Relaxed structures: Fm-3m Al(100) on Pm-3m SrZrO3(100)

2 cells of Al(100) on 1 of SrZrO3(100), with [010] along [010]; the film is strained by +4.1% and +4.1% in the plane and −3.8% along its normal. The learned potential PET-MAD placed the film on the substrate, for up to three pairs of terminations. DFT then relaxed up to 6 Å on each side of the interface, with the rest of the substrate held and the rest of the film rigid, and the same atoms of each slab alone.

The interface (Al12O15Sr5Zr5), relaxed in r2SCAN+rVV10:
37
Lattice="4.1398 0 0 0 4.1398 0 0 0 44.8" pbc="T T F"
O 0.002 2.064 7.02
Zr 2.068 2.065 7.006
O 2.075 4.136 7.019
Sr 4.132 4.134 8.84
O 2.075 2.068 8.96
O 0.004 2.07 11.046
O 2.084 4.139 11.048
Zr 2.071 2.069 11.051
Sr 0 0 13.097
O 2.07 2.07 13.097
O 2.07 0 15.167
O 0 2.07 15.167
Zr 2.07 2.07 15.167
Sr 0 0 17.237
O 2.07 2.07 17.237
O 2.07 0 19.307
O 0 2.07 19.307
Zr 2.07 2.07 19.307
Sr 4.133 0.013 21.321
O 2.075 2.06 21.372
O 0.003 2.061 23.412
O 2.077 4.136 23.412
Zr 2.072 2.067 23.453
Sr 0.006 4.134 25.198
O 2.066 2.07 25.545
Al 2.062 2.074 27.429
Al 4.112 0.02 28.235
Al 2.037 0.025 30.011
Al 4.105 2.093 30.011
Al 2.037 2.093 31.948
Al 4.108 0.022 32.009
Al 2.04 0.021 34.044
Al 4.11 2.09 34.044
Al 4.111 0.019 35.985
Al 2.041 2.089 35.985
Al 2.04 0.019 37.946
Al 4.11 2.088 37.946

The strained slab of Fm-3m Al(100) alone (Al12), relaxed in r2SCAN+rVV10:
12
Lattice="4.1398 0 0 0 4.1398 0 0 0 23.04" pbc="T T F"
Al 4.094 0.04 6.402
Al 2.024 2.11 6.402
Al 2.024 0.04 8.403
Al 4.094 2.11 8.403
Al 4.094 0.039 10.373
Al 2.024 2.109 10.373
Al 2.024 0.039 12.496
Al 4.094 2.108 12.496
Al 4.096 0.037 14.437
Al 2.026 2.107 14.437
Al 2.025 0.037 16.399
Al 4.095 2.107 16.399

The interface (Al12O15Sr5Zr5), relaxed in r2SCAN+rVV10:
37
Lattice="4.1398 0 0 0 4.1398 0 0 0 44.8" pbc="T T F"
O 2.052 2.053 7.029
Sr 0.012 0.011 7.34
Zr 2.069 2.069 9.055
O 4.137 2.063 9.112
O 2.067 4.137 9.111
O 2.069 2.069 11.187
Sr 0 4.137 11.247
O 2.07 0 13.242
O 0 2.07 13.242
Zr 2.07 2.07 13.242
Sr 0 0 15.312
O 2.07 2.07 15.312
O 2.07 0 17.382
O 0 2.07 17.382
Zr 2.07 2.07 17.382
Sr 0 0 19.452
O 2.07 2.07 19.452
O 2.053 0.001 21.467
O 0.002 2.071 21.514
Zr 2.109 2.07 21.511
Sr 0.295 0 23.538
O 1.852 2.07 23.591
O 2.403 0 25.129
Zr 2.266 2.07 25.607
O 0.187 2.07 26.034
Al 0.237 2.07 27.926
Al 2.266 0 28.159
Al 0.204 0.001 29.985
Al 2.284 2.071 30.036
Al 0.211 2.071 31.911
Al 2.275 0.001 31.954
Al 0.206 0.001 33.968
Al 2.276 2.071 33.968
Al 2.278 0 35.909
Al 0.208 2.07 35.909
Al 2.277 2.069 37.87
Al 0.207 4.139 37.87
